Relaxed structures from a DFT study of these cases:
- the Ti-H pair (Ti on Al's site and interstitial H) in CuAl2 (I4/mcm); θ phase structure, 96-site supercell
- Ti on Al's site in CuAl2 (I4/mcm); θ phase structure, 96-site supercell
- interstitial H in CuAl2 (I4/mcm); θ phase structure, 96-site supercell

They can include metastable forms, forms that only their symmetry keeps from distorting, and reference structures, such as a clean host or a free molecule. Many lattices were held, and may come from another functional. Learned potentials proposed many of the starting structures, and made any amorphous part.

A supercell with Ti in place of Al and interstitial H (63 Al, 32 Cu, 1 H and 1 Ti atoms), relaxed in r2SCAN:
97
Lattice="0 -11.9845 0 11.9845 0 0 -5.9923 -5.9923 9.5887" pbc="T T T"
Al 0.972 -9.959 0.001
Al 6.944 -9.961 0.006
Al 11.065 -8.056 0.022
Al 5.019 -8.037 0.006
Al 2.065 -6.951 0.001
Al 0.921 -3.981 0
Al 6.924 -3.916 0.022
Al 10.999 -2.076 0
Al 5.022 -2.024 0.001
Al 2.047 -0.949 0.002
Al 8.03 -0.932 0.001
Al 7.732 -7.249 0.072
Cu 0.003 -12.001 1.194
Cu 5.986 -11.973 1.197
Cu 3.007 -8.994 1.197
Cu 9.001 -9.027 1.22
Cu 0.008 -6.016 1.201
Cu 5.954 -5.98 1.22
Cu 2.98 -2.994 1.194
Cu 8.965 -2.988 1.201
Al -1.005 -4.001 2.323
Al 3.952 -12.935 2.4
Al 9.938 -12.934 2.402
Al 2.045 -11.029 2.4
Al 8.035 -11.039 2.418
Al 5.021 -9.959 2.399
Al -0.941 -9.948 2.399
Al 0.975 -8.021 2.402
Al 3.942 -6.945 2.418
Al 9.951 -6.927 2.407
Al 2.047 -5.042 2.402
Al 8.053 -5.03 2.407
Al 5.033 -3.937 2.399
Al 0.918 -2.078 2.396
Al 6.96 -2.021 2.402
Al 6.881 -8.099 2.497
Cu 0.013 -11.989 3.592
Cu 6 -11.984 3.589
Cu 2.997 -8.981 3.589
Cu 9.003 -8.97 3.598
Cu 0.018 -5.983 3.604
Cu 6.011 -5.978 3.598
Cu 2.991 -2.983 3.592
Cu 8.998 -2.978 3.604
Al 5.079 -14.05 4.731
Al 0.931 -9.901 4.731
Al -0.949 -14.019 4.791
Al 2.061 -12.919 4.778
Al 8.06 -12.915 4.789
Al -2.025 -11.018 4.797
Al 3.972 -11.009 4.781
Al 6.954 -9.94 4.802
Al -0.948 -8.015 4.799
Al 5.041 -8.027 4.802
Al 2.065 -6.921 4.789
Al 8.055 -6.926 4.797
Al -2.012 -5.008 4.798
Al 3.963 -5.021 4.797
Al 0.962 -3.945 4.791
Al 6.965 -3.944 4.799
Cu -2.99 -14.968 5.998
Cu 3.009 -14.954 5.992
Cu 0.026 -11.972 5.992
Cu 6.013 -11.971 5.981
Cu -2.996 -8.973 5.993
Cu 3.01 -8.968 5.981
Cu 0.013 -5.986 5.998
Cu 6.008 -5.992 5.993
Al 0.9 -14.08 7.147
Al 4.142 -13.076 7.141
Al 1.905 -10.839 7.141
Al -0.963 -15.944 7.192
Al 5.056 -15.943 7.191
Al 6.981 -14.023 7.183
Al -2.034 -12.937 7.182
Al -3.931 -11.034 7.188
Al -0.962 -9.925 7.191
Al 0.957 -8 7.183
Al 6.931 -8.05 7.192
Al -2.037 -6.937 7.188
Al 3.947 -6.927 7.188
Al -3.941 -5.033 7.188
Al 2.044 -5.03 7.182
Al 5.032 -9.948 7.264
H 3.037 -11.944 7.893
Cu -2.983 -14.986 8.392
Cu 3.006 -14.99 8.389
Cu -0.009 -11.975 8.389
Cu 6.024 -12.005 8.389
Cu -3.007 -8.981 8.389
Cu 2.976 -8.957 8.389
Cu -0.005 -5.979 8.392
Cu 6 -6.003 8.389
Al -2.038 -17.019 9.586
Al 3.963 -17.031 9.587
Ti 3.65 -11.33 9.552
Al -2.051 -11.018 9.587

A supercell with Ti in place of Al and interstitial H (63 Al, 32 Cu, 1 H and 1 Ti atoms), relaxed in r2SCAN:
97
Lattice="0 -11.9845 0 11.9845 0 0 -5.9923 -5.9923 9.5887" pbc="T T T"
Al 3.963 -11.017 0
Al 9.95 -11.033 0
Al 6.944 -9.951 0
Al 0.963 -9.944 0
Al 5.029 -8.037 0
Al 11.049 -8.033 0
Al 7.78 -7.201 0
Al 2.063 -6.962 0
Ti 9.659 -5.321 0
Al 3.947 -5.031 0
Al 1.103 -4.165 0
Al 6.948 -3.931 0
H 0.144 -2.852 0
Al 5.036 -2.034 0
Al 10.816 -1.893 0
Al 2.068 -0.928 0
Al 8.018 -0.933 0
Cu 0.013 -11.996 1.207
Cu 5.991 -11.973 1.196
Cu 3.008 -8.989 1.196
Cu 8.997 -9.01 1.205
Cu 0.006 -6.005 1.211
Cu 5.97 -5.984 1.205
Cu 2.985 -2.984 1.207
Cu 8.976 -2.99 1.211
Al 3.958 -12.937 2.402
Al 9.939 -12.928 2.444
Al 2.044 -11.022 2.402
Al 8.037 -11.032 2.412
Al 5.027 -9.953 2.4
Al -0.94 -9.944 2.396
Al 0.972 -8.023 2.402
Al 3.949 -6.944 2.412
Al 9.954 -6.925 2.412
Al 2.053 -5.041 2.444
Al 8.055 -5.027 2.412
Al -1.003 -3.999 2.387
Al 5.037 -3.936 2.396
Al 6.958 -2.024 2.402
Al 6.903 -8.078 2.459
Al 0.93 -2.066 2.463
Cu 0.016 -11.973 3.613
Cu 5.999 -11.99 3.585
Cu 2.99 -8.982 3.585
Cu 9.005 -8.969 3.585
Cu 0.015 -6.001 3.618
Cu 6.012 -5.976 3.585
Cu 3.007 -2.98 3.613
Cu 8.98 -2.981 3.618
Al -0.957 -14.02 4.803
Al 5.055 -14.026 4.79
Al 2.062 -12.919 4.805
Al 8.055 -12.918 4.794
Al -2.022 -11.01 4.794
Al 3.969 -11.011 4.779
Al 0.955 -9.926 4.79
Al 6.953 -9.945 4.785
Al -0.937 -8.034 4.798
Al 5.036 -8.028 4.785
Al 2.063 -6.925 4.794
Al 8.054 -6.927 4.784
Al -2.023 -5.019 4.81
Al 3.97 -5.018 4.794
Al 0.961 -3.953 4.803
Al 6.947 -3.933 4.798
Cu -3.002 -14.974 6.004
Cu 3.013 -14.961 6.004
Cu 0.02 -11.968 6.004
Cu 6.007 -11.993 5.97
Cu -2.985 -8.972 5.976
Cu 2.988 -8.974 5.97
Cu 0.006 -5.998 6.004
Cu 6.009 -5.981 5.976
Al 0.91 -14.07 7.13
Al -3.939 -11.034 7.145
Al 6.922 -8.058 7.126
Al 3.947 -6.935 7.145
Al -0.965 -15.946 7.189
Al 5.052 -15.936 7.193
Al 6.965 -14.015 7.187
Al -2.044 -12.936 7.177
Al 3.961 -12.918 7.177
Al 2.063 -11.019 7.177
Al 4.99 -9.991 7.202
Al -0.955 -9.928 7.193
Al 0.965 -8.016 7.187
Al -2.034 -6.945 7.186
Al -3.948 -5.03 7.186
Al 2.045 -5.04 7.177
Cu -2.984 -14.982 8.393
Cu 3.005 -15.002 8.384
Cu -0.022 -11.976 8.384
Cu 5.998 -11.997 8.378
Cu -3.007 -8.976 8.381
Cu 2.983 -8.983 8.378
Cu -0.001 -5.98 8.393
Cu 6.005 -6.003 8.381

A supercell with Ti in place of Al and interstitial H (63 Al, 32 Cu, 1 H and 1 Ti atoms), relaxed in r2SCAN:
97
Lattice="0 -11.9845 0 11.9845 0 0 -5.9923 -5.9923 9.5887" pbc="T T T"
Al 3.93 -11.051 0.005
Al 0.942 -9.959 0.001
Al 6.945 -9.949 0.003
Al 5.031 -8.036 0.003
Al 7.927 -7.053 0.009
Al 5.021 -2.055 0.001
Cu -0.026 -12.015 1.19
Cu 5.969 -11.984 1.194
Cu 2.997 -9.011 1.194
Cu 8.988 -9.007 1.205
Cu 0.059 -6.021 1.204
Cu 5.974 -5.992 1.205
Cu 2.966 -3.022 1.19
Cu 8.96 -2.938 1.204
Al 3.958 -12.94 2.403
Al 9.913 -12.902 2.421
Al 2.041 -11.023 2.403
Al 8.02 -11.018 2.401
Al -0.947 -9.945 2.395
Al 5.037 -9.944 2.386
Al 6.914 -8.066 2.411
Al 0.972 -8.032 2.409
Al 3.962 -6.961 2.401
Al 9.963 -6.931 2.374
Al 2.078 -5.067 2.421
Al 8.049 -5.018 2.374
Al -1.167 -4.163 2.36
Al 5.035 -3.943 2.395
H -0.007 -3.004 2.378
Al 6.949 -2.024 2.409
Al 1.149 -1.847 2.425
Cu 0.002 -11.984 3.618
Cu 5.997 -11.982 3.58
Cu 2.999 -8.984 3.58
Cu 9.004 -8.957 3.581
Cu 0.026 -5.976 3.621
Cu 6.024 -5.977 3.581
Cu 2.997 -2.994 3.618
Cu 9.005 -2.97 3.621
Al 5.055 -14.025 4.789
Al 8.054 -12.924 4.796
Al -2.025 -11.013 4.795
Al 3.976 -11.005 4.778
Al 0.956 -9.925 4.789
Al 6.952 -9.939 4.786
Al -0.934 -8.022 4.794
Al 5.041 -8.028 4.786
Al 2.056 -6.927 4.796
Al 8.05 -6.93 4.786
Al -2.012 -5.008 4.838
Al 3.968 -5.021 4.795
Al 6.959 -3.93 4.794
Al -0.947 -14.014 4.862
Al 2.064 -12.917 4.856
Al 0.967 -3.943 4.862
Cu -2.998 -14.973 6.02
Cu 3.023 -14.957 6.022
Cu 0.023 -11.957 6.022
Cu 6.011 -11.991 5.966
Cu -2.99 -8.978 5.971
Cu 2.989 -8.969 5.966
Cu 0.007 -5.994 6.02
Cu 6.002 -5.986 5.971
Al 6.919 -8.062 7.149
Al -0.958 -15.939 7.22
Al 5.044 -15.941 7.195
Al 0.929 -14.051 7.199
Al 6.963 -14.037 7.177
Al -2.04 -12.941 7.204
Al 3.969 -12.908 7.202
Al -3.93 -11.048 7.156
Al 2.073 -11.011 7.202
Al 5.002 -9.978 7.199
Al -0.96 -9.937 7.195
Al 0.944 -8.018 7.177
Al -2.048 -6.952 7.185
Al 3.933 -6.926 7.156
Al -3.956 -5.044 7.185
Al 2.039 -5.036 7.204
Cu -2.998 -15.003 8.403
Cu 3 -14.996 8.397
Cu -0.016 -11.98 8.397
Cu 6.041 -12.033 8.36
Cu -3.012 -9.006 8.372
Cu 2.947 -8.94 8.36
Cu -0.023 -5.994 8.403
Cu 5.974 -6.008 8.372
Al -5.084 -9.996 9.527
Al 4.984 -8.08 9.527
Al -3.966 -6.963 9.543
Al 3.947 -17.028 9.588
Al 5.043 -14.015 9.587
Al -3.921 -12.96 9.586
Ti 3.841 -11.14 9.558
Al -2.047 -11.034 9.588
Al 0.966 -9.938 9.587
Al 2.02 -6.917 9.586

A supercell with Ti in place of Al and interstitial H (63 Al, 32 Cu, 1 H and 1 Ti atoms), relaxed in r2SCAN:
97
Lattice="0 -11.9845 0 11.9845 0 0 -5.9923 -5.9923 9.5887" pbc="T T T"
Al 3.955 -11.025 0.004
Al 9.955 -11.035 0
Al 2.063 -6.946 0.001
Ti 9.61 -5.371 0.037
Al 3.946 -5.026 0
Al 0.926 -3.977 -0.001
Al 11.004 -2.07 -0.001
Al 8.034 -0.933 0.001
Cu 0.008 -11.989 1.195
Cu 5.991 -11.972 1.201
Cu 3.009 -8.99 1.201
Cu 8.999 -8.992 1.198
Cu 0.03 -6.005 1.202
Cu 5.989 -5.982 1.198
Cu 2.992 -2.988 1.195
Cu 8.976 -2.966 1.202
H 9.025 -5.956 1.719
Al -0.961 -3.957 2.322
Al 3.956 -12.929 2.399
Al 9.94 -12.918 2.399
Al 2.052 -11.025 2.399
Al 8.037 -11.022 2.41
Al 5.026 -9.955 2.402
Al -0.936 -9.947 2.396
Al 0.989 -8.027 2.407
Al 10.139 -7.087 2.449
Al 3.959 -6.944 2.41
Al 2.063 -5.041 2.399
Al 7.893 -4.842 2.449
Al 5.033 -3.932 2.396
Al 0.941 -2.055 2.391
Al 6.953 -2.007 2.407
Al 6.887 -8.094 2.455
Cu 0.014 -11.984 3.59
Cu 6.002 -11.982 3.596
Cu 2.998 -8.979 3.596
Cu 8.998 -8.96 3.596
Cu 0.022 -5.978 3.611
Cu 6.02 -5.983 3.596
Cu 2.997 -2.982 3.59
Cu 9.003 -2.974 3.611
Al -0.952 -14.019 4.785
Al 5.043 -14.01 4.789
Al 2.063 -12.917 4.786
Al 8.057 -12.912 4.802
Al -2.029 -11.013 4.79
Al 3.979 -11.001 4.795
Al 0.971 -9.937 4.789
Al 6.951 -9.94 4.8
Al 5.041 -8.029 4.8
Al 2.069 -6.924 4.802
Al 8.055 -6.926 4.814
Al -2.019 -5.015 4.809
Al 3.968 -5.025 4.79
Al 0.962 -3.949 4.785
Al -0.915 -8.058 4.859
Al 6.923 -3.911 4.859
Cu -2.998 -14.972 6.001
Cu 3.008 -14.963 5.985
Cu 0.018 -11.973 5.985
Cu 6.007 -11.977 5.99
Cu -3.005 -8.979 5.995
Cu 3.004 -8.974 5.99
Cu 0.009 -5.995 6.001
Cu 6.001 -6.001 5.995
Al 0.886 -14.095 7.08
Al -0.973 -15.953 7.189
Al 5.051 -15.938 7.186
Al 6.967 -14.01 7.19
Al -2.049 -12.936 7.17
Al 3.959 -12.921 7.176
Al -3.947 -11.036 7.189
Al 2.06 -11.022 7.176
Al -0.958 -9.929 7.186
Al 6.91 -8.071 7.193
Al 0.971 -8.014 7.19
Al -2.039 -6.942 7.188
Al 3.945 -6.943 7.189
Al -3.946 -5.035 7.188
Al 2.045 -5.045 7.17
Al 4.984 -9.997 7.273
Cu -2.984 -14.982 8.394
Cu 3.01 -15.014 8.364
Cu -0.034 -11.97 8.364
Cu 5.995 -12.003 8.393
Cu -3.008 -8.986 8.389
Cu 2.977 -8.986 8.393
Cu -0.002 -5.981 8.394
Cu 5.995 -6.004 8.389
Al 1.706 -13.274 9.521
Al 0.953 -15.96 9.584
Al -5.017 -15.949 9.586
Al -0.98 -14.028 9.584
Al 5.079 -14.049 9.566
Al 0.932 -9.902 9.566
Al -0.969 -8.013 9.586
Al -3.944 -6.94 9.583

A supercell with Ti in place of Al and interstitial H (63 Al, 32 Cu, 1 H and 1 Ti atoms), relaxed in r2SCAN:
97
Lattice="0 -11.9845 0 11.9845 0 0 -5.9923 -5.9923 9.5887" pbc="T T T"
Al 9.945 -11.041 0
Al 0.954 -9.956 0.001
Al 6.938 -9.951 0.005
Al 5.029 -8.042 0.005
Al 11.046 -8.043 0.006
Al 3.939 -5.036 0
Al 6.938 -3.935 0.006
Al 5.024 -2.042 0.001
Al 7.83 -7.15 0.071
Cu -0.004 -12.004 1.2
Cu 5.981 -11.981 1.193
Cu 3 -9 1.193
Cu 8.995 -9.02 1.214
Cu 0.026 -6.019 1.207
Cu 5.961 -5.986 1.214
Cu 2.977 -3 1.2
Cu 8.962 -2.97 1.207
Al 3.951 -12.938 2.399
Al 9.937 -12.928 2.41
Al 2.043 -11.03 2.399
Al 8.033 -11.034 2.41
Al 5.027 -9.953 2.389
Al -0.945 -9.948 2.399
Al 0.97 -8.028 2.404
Al 3.947 -6.947 2.41
Al 9.954 -6.923 2.396
Al 2.053 -5.044 2.41
Al 8.058 -5.026 2.396
Al -0.988 -3.984 2.357
Al 5.032 -3.941 2.399
Al 0.929 -2.068 2.41
Al 6.953 -2.026 2.404
Al 6.896 -8.084 2.462
Cu 0.017 -11.985 3.604
Cu 6 -11.983 3.582
Cu 2.997 -8.981 3.582
Cu 9.004 -8.968 3.593
Cu 0.016 -5.985 3.607
Cu 6.013 -5.977 3.593
Cu 2.996 -2.979 3.604
Cu 8.996 -2.98 3.607
Al -0.944 -14.019 4.798
Al 5.08 -14.044 4.752
Al 2.066 -12.915 4.797
Al 8.065 -12.916 4.786
Al -2.022 -11.014 4.796
Al 3.977 -11.004 4.779
Al 0.937 -9.901 4.752
Al 6.952 -9.935 4.792
Al -0.947 -8.016 4.798
Al 5.046 -8.029 4.792
Al 2.064 -6.916 4.786
Al 8.05 -6.931 4.793
Al -2.015 -5.012 4.804
Al 3.967 -5.018 4.796
Al 0.961 -3.94 4.798
Al 6.964 -3.943 4.798
Cu -2.987 -14.97 6.001
Cu 3.012 -14.946 6.004
Cu 0.035 -11.969 6.004
Cu 6.025 -11.978 5.969
Cu -2.994 -8.975 5.99
Cu 3.003 -8.956 5.969
Cu 0.011 -5.983 6.001
Cu 6.006 -5.991 5.99
Al 4.072 -12.982 7.145
Al 1.999 -10.909 7.145
Al -0.961 -15.942 7.202
Al 5.048 -15.941 7.194
Al 0.909 -14.072 7.186
Al 6.972 -14.03 7.175
Al -2.035 -12.941 7.188
Al -3.93 -11.038 7.179
Al 5.011 -9.97 7.242
Al -0.961 -9.933 7.194
Al 6.916 -8.064 7.185
Al 0.951 -8.009 7.175
Al -2.039 -6.947 7.19
Al 3.943 -6.926 7.179
Al -3.951 -5.035 7.19
Al 2.039 -5.031 7.188
H 2.842 -12.138 8.29
Cu -2.993 -14.994 8.392
Cu 2.998 -15.003 8.39
Cu -0.023 -11.983 8.39
Cu 6.03 -12.017 8.377
Cu -3.016 -8.993 8.391
Cu 2.964 -8.951 8.377
Cu -0.014 -5.99 8.392
Cu 5.988 -6.012 8.391
Al -2.046 -17.027 9.585
Al -3.927 -12.953 9.587
Ti 3.757 -11.223 9.581
Al -5.081 -9.984 9.588
Al 4.997 -8.077 9.588
Al -3.955 -6.951 9.587
Al 2.028 -6.923 9.587
